Relaxed structures: Amm2 KNbO3(010) on Pm-3m SrZrO3(110)

1 cell of KNbO3(010) on 1 of SrZrO3(110), with [100] along [001]; the film is strained by +4.4% and +2.7% in the plane and −1.4% along its normal. The learned potential PET-MAD placed the film on the substrate, for up to three pairs of terminations. DFT then relaxed up to 6 Å on each side of the interface, with the rest of the substrate held and the rest of the film rigid, and the same atoms of each slab alone.

The interface (7 K, 7 Nb, 42 O, 7 Sr and 7 Zr atoms), relaxed in r2SCAN+rVV10:
70
Lattice="4.1398 0 0 0 5.8546 0 0 0 53.76" pbc="T T F"
O 2.075 4.827 7.26
O 0.002 2.68 7.969
Sr 0.002 0.119 8.117
Zr 2.072 3.133 8.172
O 2.071 1.164 9.331
O 2.069 4.005 9.932
Zr 2.07 0.033 11.009
O 0.001 5.761 11.05
Sr 0 3.079 11.215
O 2.07 1.464 12.525
O 2.07 4.391 12.525
Sr 0 0 13.989
O 0 2.927 13.989
Zr 2.07 2.927 13.989
O 2.07 1.464 15.453
O 2.07 4.391 15.453
O 0 0 16.916
Zr 2.07 0 16.916
Sr 0 2.927 16.916
O 2.07 1.464 18.38
O 2.07 4.391 18.38
Sr 0 0 19.844
O 0 2.927 19.844
Zr 2.07 2.927 19.844
O 2.07 1.464 21.307
O 2.07 4.391 21.307
Sr 0.004 3.068 22.733
Zr 2.068 0.017 22.779
O 0.001 5.803 22.779
O 2.084 4.154 24.023
O 2.075 1.245 24.415
O 0.011 2.85 25.582
Sr 4.097 0.137 25.689
Zr 2.072 2.968 25.655
O 2.122 4.592 26.973
O 2.112 1.433 27.174
O 0.065 5.843 28.45
Nb 1.937 0.068 28.501
K 4.087 2.966 28.473
O 2.097 4.287 29.828
O 2.114 1.367 29.925
O 0.075 2.879 31.248
Nb 1.928 3.002 31.244
K 4.093 0.009 31.283
O 2.094 4.278 32.633
O 2.083 1.373 32.678
Nb 2.073 0.095 34.047
K 0.003 2.915 34.047
O 0.004 5.752 34.047
O 2.073 1.311 35.449
O 2.073 4.245 35.45
O 0.004 2.824 36.848
Nb 2.073 3.022 36.848
K 0.003 5.842 36.849
O 2.073 1.317 38.252
O 2.073 4.238 38.25
Nb 2.073 0.095 39.649
K 0.003 2.915 39.65
O 0.004 5.752 39.649
O 2.073 1.311 41.051
O 2.073 4.245 41.053
O 4.077 2.838 42.444
K 0.054 5.809 42.376
Nb 2.232 2.987 42.461
O 2.057 1.284 43.699
O 2.021 4.064 43.991
Nb 2.193 0.065 45.078
O 4.075 5.591 45.127
K 0.057 2.77 45.554
O 2.029 1.11 46.491

The strained slab of Amm2 KNbO3(010) alone (7 K, 7 Nb and 21 O atoms), relaxed in r2SCAN+rVV10:
35
Lattice="4.1398 0 0 0 5.8546 0 0 0 33.6" pbc="T T F"
O 2.134 1.062 7.158
K 4.098 2.754 8.059
Nb 1.959 0.065 8.602
O 0.074 5.617 8.569
O 2.131 4.029 9.578
O 2.094 1.289 9.979
O 0.074 2.882 11.191
Nb 1.922 3.019 11.159
K 4.1 0.016 11.289
O 2.088 4.36 12.493
O 2.086 1.425 12.648
Nb 2.072 0.129 13.99
K 0.002 2.949 13.991
O 0.004 5.786 13.99
O 2.073 1.345 15.392
O 2.073 4.279 15.394
K 0.002 0.022 16.792
O 0.004 2.859 16.791
Nb 2.072 3.056 16.792
O 2.073 1.352 18.195
O 2.073 4.272 18.194
Nb 2.072 0.129 19.593
K 0.002 2.949 19.594
O 0.004 5.786 19.593
O 2.073 1.345 20.995
O 2.073 4.279 20.997
K 0.054 5.843 22.32
O 4.077 2.872 22.388
Nb 2.232 3.021 22.405
O 2.057 1.318 23.642
O 2.021 4.098 23.934
Nb 2.193 0.1 25.021
O 4.075 5.625 25.071
K 0.057 2.804 25.498
O 2.029 1.144 26.434
